Relaxed structures from a DFT study of an adlayer of atomic I on Si-terminated C49-TiSi2(021) (axes a < c < b)

They can include metastable forms and reference structures, such as a clean host or a free molecule. Learned potentials proposed many of the starting structures, and made any amorphous part.

A slab (ISi60Ti30), relaxed in rev-vdW-DF2 with the first 50 atoms held:
91
Lattice="11.7086 0 0 -1.6479 11.592 0 0 0 25" pbc="T T F"
Si 1.822 2.099 6
Si 10.859 4.418 6
Si 8.188 6.736 6
Si 5.517 9.055 6
Si 2.845 11.373 6
Si 8.806 2.053 6.371
Si 6.135 4.371 6.371
Si 3.464 6.689 6.371
Si 0.793 9.008 6.371
Si 9.83 11.326 6.371
Ti 7.108 0.096 7.026
Ti 4.437 2.414 7.026
Ti 1.766 4.732 7.026
Ti -0.906 7.051 7.026
Ti 8.132 9.369 7.026
Ti 11.299 2.226 7.299
Ti 8.627 4.544 7.299
Ti 5.956 6.863 7.299
Ti 3.285 9.181 7.299
Ti 0.614 11.499 7.299
Si 9.6 0.269 7.954
Si 6.929 2.587 7.954
Si 4.258 4.906 7.954
Si 1.586 7.224 7.954
Si -1.085 9.543 7.954
Si 4.876 0.222 8.325
Si 2.205 2.541 8.325
Si -0.466 4.859 8.325
Si 8.571 7.177 8.325
Si 5.9 9.496 8.325
Si 0.732 0.844 9.162
Si 9.77 3.162 9.162
Si 7.098 5.481 9.162
Si 4.427 7.799 9.162
Si 1.756 10.117 9.162
Si 7.717 0.797 9.533
Si 5.045 3.115 9.533
Si 2.374 5.434 9.533
Si -0.297 7.752 9.533
Si 8.74 10.07 9.533
Ti 3.347 1.158 10.188
Ti 0.676 3.477 10.188
Ti 9.713 5.795 10.188
Ti 7.042 8.114 10.188
Ti 4.371 10.432 10.188
Ti 10.209 0.97 10.46
Ti 7.538 3.289 10.46
Ti 4.866 5.607 10.46
Ti 2.195 7.926 10.46
Ti -0.476 10.244 10.46
Si 5.85 1.344 11.147
Si 3.169 3.661 11.129
Si 0.498 5.971 11.134
Si 9.536 8.289 11.134
Si 6.873 10.608 11.129
Si 1.136 1.32 11.504
Si 10.178 3.638 11.51
Si 7.512 5.952 11.51
Si 4.842 8.265 11.504
Si 2.134 10.553 11.489
Si 8.707 1.943 12.327
Si 6.041 4.257 12.327
Si 3.367 6.565 12.317
Si 0.678 8.875 12.327
Si 9.721 11.213 12.317
Si 3.908 1.857 12.818
Si 1.245 4.139 12.808
Si 10.286 6.456 12.806
Si 7.617 8.77 12.807
Si 4.983 11.086 12.818
Ti 11.247 2.167 13.321
Ti 8.575 4.484 13.339
Ti 5.905 6.803 13.321
Ti 3.24 9.083 13.318
Ti 0.522 11.441 13.318
Ti 3.783 4.366 13.611
Ti 1.113 6.675 13.613
Ti 10.146 8.997 13.613
Ti 7.485 11.316 13.611
Ti 6.461 2.048 13.662
Si 2.992 11.542 14.165
Si 2.09 2.453 14.373
Si -0.557 4.761 14.367
Si 8.487 7.074 14.367
Si 5.829 9.37 14.373
Si 8.924 2.148 14.636
Si 6.213 4.501 14.636
Si 3.543 6.777 14.635
Si 0.868 9.095 14.644
Si 9.905 11.417 14.635
I 5.574 1.026 16.274

A slab (ISi60Ti30), relaxed in rev-vdW-DF2 with the first 50 atoms held:
91
Lattice="11.7086 0 0 -1.6479 11.592 0 0 0 25" pbc="T T F"
Si 1.822 2.099 6
Si 10.859 4.418 6
Si 8.188 6.736 6
Si 5.517 9.055 6
Si 2.845 11.373 6
Si 8.806 2.053 6.371
Si 6.135 4.371 6.371
Si 3.464 6.689 6.371
Si 0.793 9.008 6.371
Si 9.83 11.326 6.371
Ti 7.108 0.096 7.026
Ti 4.437 2.414 7.026
Ti 1.766 4.732 7.026
Ti -0.906 7.051 7.026
Ti 8.132 9.369 7.026
Ti 11.299 2.226 7.299
Ti 8.627 4.544 7.299
Ti 5.956 6.863 7.299
Ti 3.285 9.181 7.299
Ti 0.614 11.499 7.299
Si 9.6 0.269 7.954
Si 6.929 2.587 7.954
Si 4.258 4.906 7.954
Si 1.586 7.224 7.954
Si -1.085 9.543 7.954
Si 4.876 0.222 8.325
Si 2.205 2.541 8.325
Si -0.466 4.859 8.325
Si 8.571 7.177 8.325
Si 5.9 9.496 8.325
Si 0.732 0.844 9.162
Si 9.77 3.162 9.162
Si 7.098 5.481 9.162
Si 4.427 7.799 9.162
Si 1.756 10.117 9.162
Si 7.717 0.797 9.533
Si 5.045 3.115 9.533
Si 2.374 5.434 9.533
Si -0.297 7.752 9.533
Si 8.74 10.07 9.533
Ti 3.347 1.158 10.188
Ti 0.676 3.477 10.188
Ti 9.713 5.795 10.188
Ti 7.042 8.114 10.188
Ti 4.371 10.432 10.188
Ti 10.209 0.97 10.46
Ti 7.538 3.289 10.46
Ti 4.866 5.607 10.46
Ti 2.195 7.926 10.46
Ti -0.476 10.244 10.46
Si 5.843 1.347 11.139
Si 3.183 3.657 11.139
Si 0.5 5.974 11.135
Si 9.539 8.293 11.14
Si 6.868 10.609 11.135
Si 1.144 1.322 11.512
Si 10.197 3.619 11.484
Si 7.49 5.932 11.497
Si 4.819 8.287 11.484
Si 2.171 10.592 11.512
Si 8.696 1.942 12.319
Si 3.369 6.564 12.319
Si 0.7 8.894 12.324
Si 9.731 11.218 12.324
Si 6.097 4.327 12.555
Si 3.916 1.814 12.773
Si 1.258 4.143 12.786
Si 10.313 6.472 12.802
Si 7.628 8.803 12.802
Si 4.948 11.102 12.786
Ti 11.236 2.173 13.325
Ti 8.702 4.473 13.308
Ti 5.875 6.926 13.308
Ti 3.241 9.112 13.325
Ti 0.554 11.431 13.327
Ti 6.426 2.014 13.633
Ti 3.761 4.327 13.633
Ti 1.138 6.683 13.616
Ti 10.162 9.01 13.615
Ti 7.48 11.341 13.616
Si 4.76 0.05 14.296
Si 2.051 2.402 14.296
Si -0.509 4.764 14.341
Si 5.812 9.441 14.341
Si 8.51 7.107 14.41
Si 8.851 2.177 14.63
Si 3.581 6.751 14.63
Si 0.882 9.089 14.64
Si 9.898 11.426 14.64
Si 6.895 5.246 14.894
I 5.191 3.283 15.918

A slab (I2Si60Ti30), relaxed in rev-vdW-DF2 with the first 50 atoms held:
92
Lattice="11.7086 0 0 -1.6479 11.592 0 0 0 25" pbc="T T F"
Si 1.822 2.099 6
Si 10.859 4.418 6
Si 8.188 6.736 6
Si 5.517 9.055 6
Si 2.845 11.373 6
Si 8.806 2.053 6.371
Si 6.135 4.371 6.371
Si 3.464 6.689 6.371
Si 0.793 9.008 6.371
Si 9.83 11.326 6.371
Ti 7.108 0.096 7.026
Ti 4.437 2.414 7.026
Ti 1.766 4.732 7.026
Ti -0.906 7.051 7.026
Ti 8.132 9.369 7.026
Ti 11.299 2.226 7.299
Ti 8.627 4.544 7.299
Ti 5.956 6.863 7.299
Ti 3.285 9.181 7.299
Ti 0.614 11.499 7.299
Si 9.6 0.269 7.954
Si 6.929 2.587 7.954
Si 4.258 4.906 7.954
Si 1.586 7.224 7.954
Si -1.085 9.543 7.954
Si 4.876 0.222 8.325
Si 2.205 2.541 8.325
Si -0.466 4.859 8.325
Si 8.571 7.177 8.325
Si 5.9 9.496 8.325
Si 0.732 0.844 9.162
Si 9.77 3.162 9.162
Si 7.098 5.481 9.162
Si 4.427 7.799 9.162
Si 1.756 10.117 9.162
Si 7.717 0.797 9.533
Si 5.045 3.115 9.533
Si 2.374 5.434 9.533
Si -0.297 7.752 9.533
Si 8.74 10.07 9.533
Ti 3.347 1.158 10.188
Ti 0.676 3.477 10.188
Ti 9.713 5.795 10.188
Ti 7.042 8.114 10.188
Ti 4.371 10.432 10.188
Ti 10.209 0.97 10.46
Ti 7.538 3.289 10.46
Ti 4.866 5.607 10.46
Ti 2.195 7.926 10.46
Ti -0.476 10.244 10.46
Si 5.846 1.341 11.145
Si 3.167 3.657 11.128
Si 0.504 5.968 11.128
Si 9.542 8.295 11.145
Si 6.87 10.613 11.121
Si 1.133 1.312 11.498
Si 10.176 3.625 11.498
Si 7.474 5.907 11.484
Si 4.829 8.262 11.493
Si 2.126 10.55 11.484
Si 8.699 1.923 12.318
Si 6.017 4.229 12.329
Si 3.348 6.556 12.309
Si 0.669 8.871 12.329
Si 9.717 11.201 12.318
Si 3.902 1.851 12.812
Si 1.242 4.129 12.802
Si 10.32 6.442 12.812
Si 7.599 8.802 12.811
Si 4.974 11.08 12.811
Ti 11.242 2.161 13.303
Ti 8.578 4.439 13.321
Ti 5.862 6.801 13.302
Ti 3.237 9.079 13.302
Ti 0.516 11.436 13.321
Ti 3.774 4.358 13.612
Ti 1.113 6.669 13.612
Ti 7.478 11.314 13.61
Ti 6.454 2.036 13.663
Ti 10.145 8.995 13.663
Si 8.329 6.895 14.158
Si 2.983 11.535 14.158
Si 2.084 2.441 14.372
Si -0.548 4.725 14.372
Si 5.793 9.373 14.377
Si 8.921 2.14 14.628
Si 6.208 4.497 14.638
Si 3.538 6.774 14.628
Si 0.907 9.098 14.638
Si 9.9 11.452 14.628
I 5.569 1.01 16.274
I 9.253 7.975 16.274

A slab (I2Si60Ti30), relaxed in rev-vdW-DF2 with the first 50 atoms held:
92
Lattice="11.7086 0 0 -1.6479 11.592 0 0 0 25" pbc="T T F"
Si 1.822 2.099 6
Si 10.859 4.418 6
Si 8.188 6.736 6
Si 5.517 9.055 6
Si 2.845 11.373 6
Si 8.806 2.053 6.371
Si 6.135 4.371 6.371
Si 3.464 6.689 6.371
Si 0.793 9.008 6.371
Si 9.83 11.326 6.371
Ti 7.108 0.096 7.026
Ti 4.437 2.414 7.026
Ti 1.766 4.732 7.026
Ti -0.906 7.051 7.026
Ti 8.132 9.369 7.026
Ti 11.299 2.226 7.299
Ti 8.627 4.544 7.299
Ti 5.956 6.863 7.299
Ti 3.285 9.181 7.299
Ti 0.614 11.499 7.299
Si 9.6 0.269 7.954
Si 6.929 2.587 7.954
Si 4.258 4.906 7.954
Si 1.586 7.224 7.954
Si -1.085 9.543 7.954
Si 4.876 0.222 8.325
Si 2.205 2.541 8.325
Si -0.466 4.859 8.325
Si 8.571 7.177 8.325
Si 5.9 9.496 8.325
Si 0.732 0.844 9.162
Si 9.77 3.162 9.162
Si 7.098 5.481 9.162
Si 4.427 7.799 9.162
Si 1.756 10.117 9.162
Si 7.717 0.797 9.533
Si 5.045 3.115 9.533
Si 2.374 5.434 9.533
Si -0.297 7.752 9.533
Si 8.74 10.07 9.533
Ti 3.347 1.158 10.188
Ti 0.676 3.477 10.188
Ti 9.713 5.795 10.188
Ti 7.042 8.114 10.188
Ti 4.371 10.432 10.188
Ti 10.209 0.97 10.46
Ti 7.538 3.289 10.46
Ti 4.866 5.607 10.46
Ti 2.195 7.926 10.46
Ti -0.476 10.244 10.46
Si 5.846 1.349 11.142
Si 3.166 3.658 11.127
Si 0.495 5.967 11.131
Si 9.542 8.286 11.127
Si 6.879 10.614 11.142
Si 1.126 1.319 11.498
Si 10.175 3.629 11.505
Si 7.514 5.938 11.498
Si 4.804 8.225 11.482
Si 2.125 10.55 11.482
Si 8.701 1.931 12.327
Si 6.036 4.239 12.319
Si 3.343 6.541 12.318
Si 0.663 8.867 12.318
Si 9.713 11.21 12.319
Si 3.896 1.851 12.808
Si 1.24 4.135 12.797
Si 10.285 6.446 12.797
Si 7.651 8.755 12.808
Si 4.974 11.128 12.832
Ti 11.239 2.163 13.326
Ti 8.574 4.476 13.327
Ti 5.908 6.76 13.293
Ti 3.2 9.083 13.312
Ti 0.519 11.438 13.293
Ti 3.778 4.361 13.606
Ti 1.104 6.668 13.611
Ti 10.151 8.991 13.605
Ti 6.447 2.052 13.663
Ti 7.49 11.308 13.663
Si 5.666 9.196 14.175
Si 2.965 11.541 14.175
Si 2.075 2.455 14.37
Si -0.558 4.753 14.366
Si 8.504 7.037 14.37
Si 8.907 2.168 14.632
Si 6.213 4.508 14.628
Si 3.538 6.771 14.637
Si 0.863 9.093 14.637
Si 9.954 11.423 14.628
I 5.419 1.152 16.273
I 6.744 10.164 16.273

A slab (I2Si60Ti30), relaxed in rev-vdW-DF2 with the first 50 atoms held:
92
Lattice="11.7086 0 0 -1.6479 11.592 0 0 0 25" pbc="T T F"
Si 1.822 2.099 6
Si 10.859 4.418 6
Si 8.188 6.736 6
Si 5.517 9.055 6
Si 2.845 11.373 6
Si 8.806 2.053 6.371
Si 6.135 4.371 6.371
Si 3.464 6.689 6.371
Si 0.793 9.008 6.371
Si 9.83 11.326 6.371
Ti 7.108 0.096 7.026
Ti 4.437 2.414 7.026
Ti 1.766 4.732 7.026
Ti -0.906 7.051 7.026
Ti 8.132 9.369 7.026
Ti 11.299 2.226 7.299
Ti 8.627 4.544 7.299
Ti 5.956 6.863 7.299
Ti 3.285 9.181 7.299
Ti 0.614 11.499 7.299
Si 9.6 0.269 7.954
Si 6.929 2.587 7.954
Si 4.258 4.906 7.954
Si 1.586 7.224 7.954
Si -1.085 9.543 7.954
Si 4.876 0.222 8.325
Si 2.205 2.541 8.325
Si -0.466 4.859 8.325
Si 8.571 7.177 8.325
Si 5.9 9.496 8.325
Si 0.732 0.844 9.162
Si 9.77 3.162 9.162
Si 7.098 5.481 9.162
Si 4.427 7.799 9.162
Si 1.756 10.117 9.162
Si 7.717 0.797 9.533
Si 5.045 3.115 9.533
Si 2.374 5.434 9.533
Si -0.297 7.752 9.533
Si 8.74 10.07 9.533
Ti 3.347 1.158 10.188
Ti 0.676 3.477 10.188
Ti 9.713 5.795 10.188
Ti 7.042 8.114 10.188
Ti 4.371 10.432 10.188
Ti 10.209 0.97 10.46
Ti 7.538 3.289 10.46
Ti 4.866 5.607 10.46
Ti 2.195 7.926 10.46
Ti -0.476 10.244 10.46
Si 5.85 1.335 11.137
Si 3.169 3.65 11.133
Si 0.51 5.971 11.131
Si 9.545 8.3 11.144
Si 6.861 10.631 11.131
Si 1.156 1.294 11.482
Si 10.16 3.6 11.488
Si 7.456 5.928 11.466
Si 4.831 8.27 11.504
Si 2.159 10.594 11.508
Si 6.017 4.219 12.317
Si 3.354 6.566 12.313
Si 0.687 8.896 12.325
Si 9.714 11.204 12.32
Si 8.758 1.986 12.537
Si 3.921 1.818 12.783
Si 1.272 4.145 12.796
Si 10.331 6.472 12.804
Si 7.602 8.824 12.793
Si 4.927 11.081 12.772
Ti 11.363 2.152 13.296
Ti 8.546 4.557 13.279
Ti 5.869 6.787 13.31
Ti 3.219 9.108 13.31
Ti 0.541 11.438 13.326
Ti 6.426 1.996 13.637
Ti 3.799 4.356 13.614
Ti 1.124 6.688 13.61
Ti 7.443 11.287 13.635
Ti 10.157 9.019 13.659
Si 8.343 6.967 14.142
Si 4.708 0.082 14.302
Si 2.153 2.437 14.341
Si 5.745 9.326 14.306
Si -0.519 4.761 14.414
Si 6.25 4.422 14.628
Si 3.547 6.764 14.63
Si 0.898 9.109 14.636
Si 9.868 11.479 14.623
Si 9.563 2.921 14.894
I 7.859 0.952 15.919
I 9.266 7.988 16.28

A slab (I2Si60Ti30), relaxed in rev-vdW-DF2 with the first 50 atoms held:
92
Lattice="11.7086 0 0 -1.6479 11.592 0 0 0 25" pbc="T T F"
Si 1.822 2.099 6
Si 10.859 4.418 6
Si 8.188 6.736 6
Si 5.517 9.055 6
Si 2.845 11.373 6
Si 8.806 2.053 6.371
Si 6.135 4.371 6.371
Si 3.464 6.689 6.371
Si 0.793 9.008 6.371
Si 9.83 11.326 6.371
Ti 7.108 0.096 7.026
Ti 4.437 2.414 7.026
Ti 1.766 4.732 7.026
Ti -0.906 7.051 7.026
Ti 8.132 9.369 7.026
Ti 11.299 2.226 7.299
Ti 8.627 4.544 7.299
Ti 5.956 6.863 7.299
Ti 3.285 9.181 7.299
Ti 0.614 11.499 7.299
Si 9.6 0.269 7.954
Si 6.929 2.587 7.954
Si 4.258 4.906 7.954
Si 1.586 7.224 7.954
Si -1.085 9.543 7.954
Si 4.876 0.222 8.325
Si 2.205 2.541 8.325
Si -0.466 4.859 8.325
Si 8.571 7.177 8.325
Si 5.9 9.496 8.325
Si 0.732 0.844 9.162
Si 9.77 3.162 9.162
Si 7.098 5.481 9.162
Si 4.427 7.799 9.162
Si 1.756 10.117 9.162
Si 7.717 0.797 9.533
Si 5.045 3.115 9.533
Si 2.374 5.434 9.533
Si -0.297 7.752 9.533
Si 8.74 10.07 9.533
Ti 3.347 1.158 10.188
Ti 0.676 3.477 10.188
Ti 9.713 5.795 10.188
Ti 7.042 8.114 10.188
Ti 4.371 10.432 10.188
Ti 10.209 0.97 10.46
Ti 7.538 3.289 10.46
Ti 4.866 5.607 10.46
Ti 2.195 7.926 10.46
Ti -0.476 10.244 10.46
Si 5.851 1.345 11.147
Si 3.168 3.664 11.124
Si 0.496 5.979 11.137
Si 9.544 8.288 11.137
Si 6.875 10.607 11.124
Si 1.116 1.327 11.478
Si 10.18 3.634 11.508
Si 7.508 5.953 11.508
Si 4.851 8.248 11.478
Si 2.118 10.535 11.483
Si 8.708 1.937 12.325
Si 6.035 4.257 12.325
Si 3.346 6.563 12.312
Si 9.721 11.191 12.312
Si 0.722 8.927 12.529
Si 3.913 1.886 12.797
Si 1.247 4.136 12.787
Si 10.272 6.439 12.77
Si 7.614 8.773 12.787
Si 5.01 11.095 12.797
Ti 11.253 2.149 13.308
Ti 8.562 4.469 13.327
Ti 5.886 6.806 13.309
Ti 3.348 9.078 13.3
Ti 0.503 11.548 13.3
Ti 3.782 4.382 13.613
Ti 1.077 6.636 13.631
Ti 10.114 8.956 13.631
Ti 7.501 11.317 13.612
Ti 6.468 2.055 13.654
Si 3.012 11.566 14.142
Si -0.591 4.674 14.296
Si 8.405 7.028 14.296
Si 2.097 2.485 14.357
Si 5.86 9.383 14.357
Si 8.931 2.137 14.634
Si 6.201 4.505 14.633
Si 3.503 6.804 14.626
Si 9.938 11.381 14.626
Si 1.427 9.741 14.842
I -0.201 7.862 15.94
I 5.574 1.027 16.271

A slab (I3Si60Ti30), relaxed in rev-vdW-DF2 with the first 50 atoms held:
93
Lattice="11.7086 0 0 -1.6479 11.592 0 0 0 25" pbc="T T F"
Si 1.822 2.099 6
Si 10.859 4.418 6
Si 8.188 6.736 6
Si 5.517 9.055 6
Si 2.845 11.373 6
Si 8.806 2.053 6.371
Si 6.135 4.371 6.371
Si 3.464 6.689 6.371
Si 0.793 9.008 6.371
Si 9.83 11.326 6.371
Ti 7.108 0.096 7.026
Ti 4.437 2.414 7.026
Ti 1.766 4.732 7.026
Ti -0.906 7.051 7.026
Ti 8.132 9.369 7.026
Ti 11.299 2.226 7.299
Ti 8.627 4.544 7.299
Ti 5.956 6.863 7.299
Ti 3.285 9.181 7.299
Ti 0.614 11.499 7.299
Si 9.6 0.269 7.954
Si 6.929 2.587 7.954
Si 4.258 4.906 7.954
Si 1.586 7.224 7.954
Si -1.085 9.543 7.954
Si 4.876 0.222 8.325
Si 2.205 2.541 8.325
Si -0.466 4.859 8.325
Si 8.571 7.177 8.325
Si 5.9 9.496 8.325
Si 0.732 0.844 9.162
Si 9.77 3.162 9.162
Si 7.098 5.481 9.162
Si 4.427 7.799 9.162
Si 1.756 10.117 9.162
Si 7.717 0.797 9.533
Si 5.045 3.115 9.533
Si 2.374 5.434 9.533
Si -0.297 7.752 9.533
Si 8.74 10.07 9.533
Ti 3.347 1.158 10.188
Ti 0.676 3.477 10.188
Ti 9.713 5.795 10.188
Ti 7.042 8.114 10.188
Ti 4.371 10.432 10.188
Ti 10.209 0.97 10.46
Ti 7.538 3.289 10.46
Ti 4.866 5.607 10.46
Ti 2.195 7.926 10.46
Ti -0.476 10.244 10.46
Si 5.852 1.338 11.139
Si 3.172 3.663 11.139
Si 0.501 5.974 11.119
Si 9.538 8.292 11.142
Si 6.867 10.61 11.119
Si 1.1 1.269 11.477
Si 10.163 3.626 11.487
Si 7.466 5.904 11.481
Si 4.831 8.254 11.487
Si 2.125 10.541 11.477
Si 8.683 1.917 12.31
Si 6.007 4.223 12.327
Si 3.347 6.548 12.31
Si 0.663 8.855 12.319
Si 9.697 11.176 12.319
Si 3.946 1.848 12.826
Si 1.22 4.161 12.801
Si 10.312 6.439 12.803
Si 7.595 8.798 12.803
Si 4.971 11.068 12.801
Ti 11.201 2.161 13.277
Ti 8.572 4.438 13.309
Ti 5.858 6.793 13.309
Ti 3.234 9.076 13.277
Ti 0.523 11.396 13.315
Ti 1.108 6.673 13.603
Ti 7.474 11.31 13.603
Ti 6.46 2.024 13.661
Ti 3.766 4.363 13.661
Ti 10.14 8.985 13.658
Si 1.936 2.258 14.169
Si 8.325 6.894 14.153
Si 2.987 11.508 14.169
Si -0.587 4.736 14.373
Si 5.795 9.359 14.373
Si 8.927 2.142 14.621
Si 6.23 4.48 14.632
Si 3.535 6.822 14.621
Si 0.905 9.091 14.63
Si 9.896 11.449 14.63
I 5.716 0.879 16.271
I 2.737 3.465 16.271
I 9.259 7.97 16.27

A slab (I3Si60Ti30), relaxed in rev-vdW-DF2 with the first 50 atoms held:
93
Lattice="11.7086 0 0 -1.6479 11.592 0 0 0 25" pbc="T T F"
Si 1.822 2.099 6
Si 10.859 4.418 6
Si 8.188 6.736 6
Si 5.517 9.055 6
Si 2.845 11.373 6
Si 8.806 2.053 6.371
Si 6.135 4.371 6.371
Si 3.464 6.689 6.371
Si 0.793 9.008 6.371
Si 9.83 11.326 6.371
Ti 7.108 0.096 7.026
Ti 4.437 2.414 7.026
Ti 1.766 4.732 7.026
Ti -0.906 7.051 7.026
Ti 8.132 9.369 7.026
Ti 11.299 2.226 7.299
Ti 8.627 4.544 7.299
Ti 5.956 6.863 7.299
Ti 3.285 9.181 7.299
Ti 0.614 11.499 7.299
Si 9.6 0.269 7.954
Si 6.929 2.587 7.954
Si 4.258 4.906 7.954
Si 1.586 7.224 7.954
Si -1.085 9.543 7.954
Si 4.876 0.222 8.325
Si 2.205 2.541 8.325
Si -0.466 4.859 8.325
Si 8.571 7.177 8.325
Si 5.9 9.496 8.325
Si 0.732 0.844 9.162
Si 9.77 3.162 9.162
Si 7.098 5.481 9.162
Si 4.427 7.799 9.162
Si 1.756 10.117 9.162
Si 7.717 0.797 9.533
Si 5.045 3.115 9.533
Si 2.374 5.434 9.533
Si -0.297 7.752 9.533
Si 8.74 10.07 9.533
Ti 3.347 1.158 10.188
Ti 0.676 3.477 10.188
Ti 9.713 5.795 10.188
Ti 7.042 8.114 10.188
Ti 4.371 10.432 10.188
Ti 10.209 0.97 10.46
Ti 7.538 3.289 10.46
Ti 4.866 5.607 10.46
Ti 2.195 7.926 10.46
Ti -0.476 10.244 10.46
Si 5.86 1.331 11.13
Si 3.176 3.658 11.142
Si 0.506 5.979 11.123
Si 9.541 8.296 11.142
Si 6.859 10.626 11.13
Si 1.122 1.256 11.464
Si 10.148 3.598 11.478
Si 7.452 5.925 11.464
Si 4.831 8.262 11.499
Si 2.157 10.582 11.499
Si 6.008 4.216 12.319
Si 3.352 6.56 12.315
Si 0.68 8.879 12.315
Si 9.694 11.178 12.319
Si 8.74 1.976 12.521
Si 3.964 1.807 12.792
Si 1.255 4.175 12.8
Si 10.323 6.467 12.8
Si 7.597 8.816 12.792
Si 4.922 11.068 12.772
Ti 11.315 2.144 13.267
Ti 8.545 4.549 13.267
Ti 5.865 6.777 13.312
Ti 3.216 9.102 13.292
Ti 0.542 11.397 13.312
Ti 6.43 1.993 13.637
Ti 1.122 6.689 13.606
Ti 7.434 11.283 13.637
Ti 3.794 4.364 13.656
Ti 10.152 9.007 13.656
Si 2.02 2.28 14.14
Si 8.339 6.958 14.14
Si 4.716 0.044 14.313
Si 5.746 9.312 14.313
Si -0.548 4.765 14.419
Si 6.28 4.42 14.621
Si 3.543 6.803 14.626
Si 0.894 9.102 14.626
Si 9.858 11.476 14.621
Si 9.549 2.909 14.886
I 7.846 0.945 15.925
I 2.9 3.345 16.279
I 9.269 7.979 16.279

A slab (I3Si60Ti30), relaxed in rev-vdW-DF2 with the first 50 atoms held:
93
Lattice="11.7086 0 0 -1.6479 11.592 0 0 0 25" pbc="T T F"
Si 1.822 2.099 6
Si 10.859 4.418 6
Si 8.188 6.736 6
Si 5.517 9.055 6
Si 2.845 11.373 6
Si 8.806 2.053 6.371
Si 6.135 4.371 6.371
Si 3.464 6.689 6.371
Si 0.793 9.008 6.371
Si 9.83 11.326 6.371
Ti 7.108 0.096 7.026
Ti 4.437 2.414 7.026
Ti 1.766 4.732 7.026
Ti -0.906 7.051 7.026
Ti 8.132 9.369 7.026
Ti 11.299 2.226 7.299
Ti 8.627 4.544 7.299
Ti 5.956 6.863 7.299
Ti 3.285 9.181 7.299
Ti 0.614 11.499 7.299
Si 9.6 0.269 7.954
Si 6.929 2.587 7.954
Si 4.258 4.906 7.954
Si 1.586 7.224 7.954
Si -1.085 9.543 7.954
Si 4.876 0.222 8.325
Si 2.205 2.541 8.325
Si -0.466 4.859 8.325
Si 8.571 7.177 8.325
Si 5.9 9.496 8.325
Si 0.732 0.844 9.162
Si 9.77 3.162 9.162
Si 7.098 5.481 9.162
Si 4.427 7.799 9.162
Si 1.756 10.117 9.162
Si 7.717 0.797 9.533
Si 5.045 3.115 9.533
Si 2.374 5.434 9.533
Si -0.297 7.752 9.533
Si 8.74 10.07 9.533
Ti 3.347 1.158 10.188
Ti 0.676 3.477 10.188
Ti 9.713 5.795 10.188
Ti 7.042 8.114 10.188
Ti 4.371 10.432 10.188
Ti 10.209 0.97 10.46
Ti 7.538 3.289 10.46
Ti 4.866 5.607 10.46
Ti 2.195 7.926 10.46
Ti -0.476 10.244 10.46
Si 5.852 1.346 11.136
Si 3.172 3.666 11.14
Si 0.493 5.971 11.124
Si 9.537 8.283 11.124
Si 6.877 10.611 11.14
Si 1.092 1.277 11.475
Si 10.159 3.628 11.493
Si 7.505 5.932 11.494
Si 4.805 8.216 11.475
Si 2.125 10.542 11.474
Si 8.682 1.921 12.318
Si 6.022 4.23 12.318
Si 3.342 6.534 12.321
Si 0.657 8.852 12.309
Si 9.694 11.184 12.321
Si 3.939 1.851 12.823
Si 1.218 4.165 12.799
Si 10.275 6.442 12.786
Si 7.647 8.747 12.798
Si 4.973 11.115 12.823
Ti 11.192 2.161 13.296
Ti 8.564 4.471 13.314
Ti 5.906 6.747 13.296
Ti 3.199 9.084 13.288
Ti 0.53 11.402 13.288
Ti 1.097 6.674 13.601
Ti 10.148 8.981 13.601
Ti 6.452 2.038 13.66
Ti 3.764 4.369 13.661
Ti 7.49 11.298 13.66
Si 1.926 2.262 14.169
Si 5.663 9.18 14.168
Si 2.97 11.517 14.18
Si -0.6 4.765 14.365
Si 8.496 7.031 14.364
Si 8.909 2.161 14.625
Si 6.228 4.488 14.625
Si 3.54 6.829 14.631
Si 0.862 9.087 14.631
Si 9.958 11.423 14.631
I 5.571 1.024 16.276
I 2.67 3.517 16.265
I 6.802 10.093 16.263
